Relaxed crystal structures

Zr2Si2AsSe (P4mm), relaxed in r2SCAN:
{"group": "P4mm", "cell": {"a": 3.631, "c": 8.334}, "sites": [["Si", "2c", 0.5, 0, 0], ["Zr", "1a", 0, 0, 0.2643], ["Zr", "1b", 0.5, 0.5, 0.7388], ["Se", "1a", 0, 0, 0.6167], ["As", "1b", 0.5, 0.5, 0.3777]]}

Zr2SiSe (P63/mmc), relaxed in r2SCAN:
{"group": "P6_3/mmc", "cell": {"a": 3.794, "c": 13.023}, "sites": [["Zr", "4f", "1/3", "2/3", 0.1104], ["Si", "2a", 0, 0, 0], ["Se", "2d", "1/3", "2/3", 0.75]]}

Hf2SiSe (P63/mmc), relaxed in PBEsol:
{"group": "P6_3/mmc", "cell": {"a": 3.74, "c": 12.683}, "sites": [["Hf", "4f", "1/3", "2/3", 0.1228], ["Se", "2a", 0, 0, 0], ["Si", "2d", "1/3", "2/3", 0.75]]}

Th3Si2Se (Immm), relaxed in r2SCAN:
{"group": "Immm", "cell": {"a": 4.266, "b": 12.823, "c": 6.01}, "sites": [["Se", "2a", 0, 0, 0], ["Si", "4g", 0, 0.3362, 0], ["Th", "2c", 0.5, 0.5, 0], ["Th", "4h", 0, 0.3246, 0.5]]}

Y4SiSe3 (Pm-3m), relaxed in r2SCAN:
{"group": "Pm-3m", "cell": {"a": 5.783}, "sites": [["Si", "1a", 0, 0, 0], ["Se", "3c", 0, 0.5, 0.5], ["Y", "3d", 0.5, 0, 0], ["Y", "1b", 0.5, 0.5, 0.5]]}

HfTaSi2AsSe (P4mm), relaxed in PBEsol:
{"group": "P4mm", "cell": {"a": 3.528, "c": 8.046}, "sites": [["Si", "2c", 0.5, 0, 0], ["Ta", "1a", 0, 0, 0.2496], ["Hf", "1b", 0.5, 0.5, 0.7374], ["Se", "1a", 0, 0, 0.6048], ["As", "1b", 0.5, 0.5, 0.3734]]}

Pd6SiSe2 (P-62m), relaxed in PBEsol:
{"group": "P-62m", "cell": {"a": 6.653, "c": 3.572}, "sites": [["Pd", "3f", 0.2493, 0, 0], ["Pd", "3g", 0.6193, 0, 0.5], ["Se", "2c", "1/3", "2/3", 0], ["Si", "1b", 0, 0, 0.5]]}

Lu4SiAsSe2 (I-4m2), relaxed in PBEsol:
{"group": "I-4m2", "cell": {"a": 5.582, "c": 11.232}, "sites": [["Si", "2a", 0, 0, 0], ["Se", "2b", 0, 0, 0.5], ["As", "2c", 0, 0.5, 0.25], ["Se", "2d", 0, 0.5, 0.75], ["Lu", "4e", 0, 0, 0.2431], ["Lu", "4f", 0, 0.5, 0.0039]]}

Lu4SiAsSe2 (P2/m), relaxed in r2SCAN:
{"group": "P2/m", "cell": {"a": 6.957, "b": 4.009, "c": 6.98, "beta": 109.39}, "sites": [["Si", "1a", 0, 0, 0], ["As", "1e", 0.5, 0.5, 0], ["Se", "1f", 0, 0.5, 0.5], ["Se", "1g", 0.5, 0, 0.5], ["Lu", "2m", 0.7499, 0, 0.2336], ["Lu", "2n", 0.2401, 0.5, 0.233]]}
